Relaxed surfaces of BrK3TeSeS (Pm)

Miller indices refer to the conventional cell with roughly a = 6.5 Å, b = 5.8 Å, c = 6.6 Å, beta = 102.5°. A slab's termination, or an adsorbate's site, needn't be the most stable one. Unless it was free, the lattice is the bulk crystal's, which may come from another functional.

A (10-1) slab (3 Br, 9 K, 3 S, 3 Se and 3 Te atoms), relaxed in r2SCAN with the first 9 atoms held:
21
Lattice="5.7773 0 0 0 8.2052 0 0 0 30.1529" pbc="T T F"
K 0 5.775 12.189
K 0 1.648 12.872
S 2.889 7.718 13.095
Te 2.889 1.015 14.97
Br 0 4.188 15.086
K 2.889 5.23 15.096
Se 2.889 7.815 17.098
K 0 1.762 17.281
K 0 5.84 17.964
S 2.889 3.954 8.111
K 0 5.198 8.102
Br 0 8.127 9.72
K 2.889 1.187 9.796
Te 2.889 5.163 10.18
Se 2.889 3.482 12.09
S 2.889 3.592 18.121
Te 2.889 5.233 19.88
Br 0 0.057 20.35
K 2.889 1.311 20.268
Se 2.889 4.045 22.129
K 0 5.482 22.058

A (010) slab (6 Br, 18 K, 6 S, 6 Se and 6 Te atoms), relaxed in r2SCAN:
42
Lattice="6.5954 0 0 2.7604 12.6691 0 0 0 32.892" pbc="T T F"
Br 7.971 6.555 7.382
K 4.767 5.603 8.201
K 2.527 9.345 8.216
K 5.966 0.888 10.496
Te 5.104 10.377 10.48
K 7.442 6.935 10.558
Se 4.272 7.956 10.692
S 7.484 10.24 10.698
Te 3.292 3.859 10.815
Se 2.734 1.39 10.852
S 5.695 4.061 10.919
Br 6.534 0.019 13.463
Br 7.959 6.399 13.545
K 2.606 9.43 13.535
K 1.147 3.077 13.639
K 4.69 5.802 13.59
K 6.055 12.146 13.574
K 5.932 0.775 16.413
Se 4.11 7.854 16.434
Te 4.851 10.291 16.428
S 7.252 10.326 16.433
Se 2.73 1.519 16.458
Te 3.471 3.956 16.464
S 5.872 3.991 16.458
K 7.313 7.109 16.479
Br 6.579 0.064 19.347
K 4.675 5.812 19.318
K 2.527 9.412 19.253
K 6.07 12.136 19.302
K 1.226 3.095 19.357
Br 7.914 6.353 19.429
Se 4.115 7.725 22.04
S 7.076 10.395 21.973
Te 4.672 10.193 22.077
Se 2.892 1.621 22.2
S 6.104 3.905 22.194
K 6.062 0.6 22.334
Te 3.724 4.042 22.412
K 7.346 7.222 22.396
K 1.147 3.011 24.676
K 6.147 11.937 24.691
Br 6.59 0.221 25.51

A (001) slab (4 Br, 12 K, 4 S, 4 Se and 4 Te atoms), relaxed in r2SCAN with the first 12 atoms held:
28
Lattice="8.6838 0 0 0.9965 8.6264 0 0 0 28.4484" pbc="T T F"
S 8.804 3.976 12.137
S 4.96 8.29 12.137
K 6.287 1.733 12.853
K 2.443 6.046 12.853
Br 0 0 13.678
Br 4.841 4.314 13.678
K 2.409 2.146 14.224
K 7.249 6.46 14.224
Se 5.218 0.78 16.027
Se 1.374 5.094 16.027
Te 8.161 3.403 16.241
Te 4.317 7.716 16.241
K 8.388 7.475 8.366
Se 6.36 1.618 9.562
Se 2.337 6.132 9.562
Te 4.38 0.008 9.794
Te 0.511 4.35 9.794
K 5.534 4.932 10.618
K 1.116 0.994 10.858
K 9.502 8.467 17.003
S 8.031 2.854 18.589
S 3.757 7.651 18.589
K 5.923 5.278 18.865
K 5.28 1.064 19.198
K 1.663 5.123 19.198
Br 8.37 7.459 19.985
K 1.214 1.082 20.412
Br 3.673 3.273 20.699

A (110) slab (4 Br, 12 K, 4 S, 4 Se and 4 Te atoms), relaxed in r2SCAN with the first 14 atoms held:
28
Lattice="6.5954 0 0 1.3802 8.5734 0 0 0 32.0287" pbc="T T F"
K 1.232 6.158 12.049
Te 2.111 0.19 13.582
S 4.513 0.214 13.56
Br 6.6 3.892 14.115
K 3.329 3.483 14.488
Se 2.741 6.963 15.224
K 5.93 6.428 15.712
K 6.448 1.477 16.317
S 4.513 4.107 17.829
Te 2.111 4.083 17.85
Br 6.6 7.785 18.384
K 3.329 7.376 18.756
Se 1.361 2.282 19.493
K 4.55 1.748 19.98
K 0.928 2.796 8.225
Br 0.024 0.021 9.389
Te 3.52 4.859 9.43
S 5.889 5.039 9.635
K 4.798 8.12 10.327
Se 2.76 3.001 11.009
K 5.972 2.328 11.545
K 6.418 5.332 20.617
S 4.399 7.848 21.712
Te 2.037 7.842 22.208
Br 5.145 3.152 22.814
K 1.909 2.549 22.851
Se 1.578 5.825 23.679
K 4.851 6.026 24.169
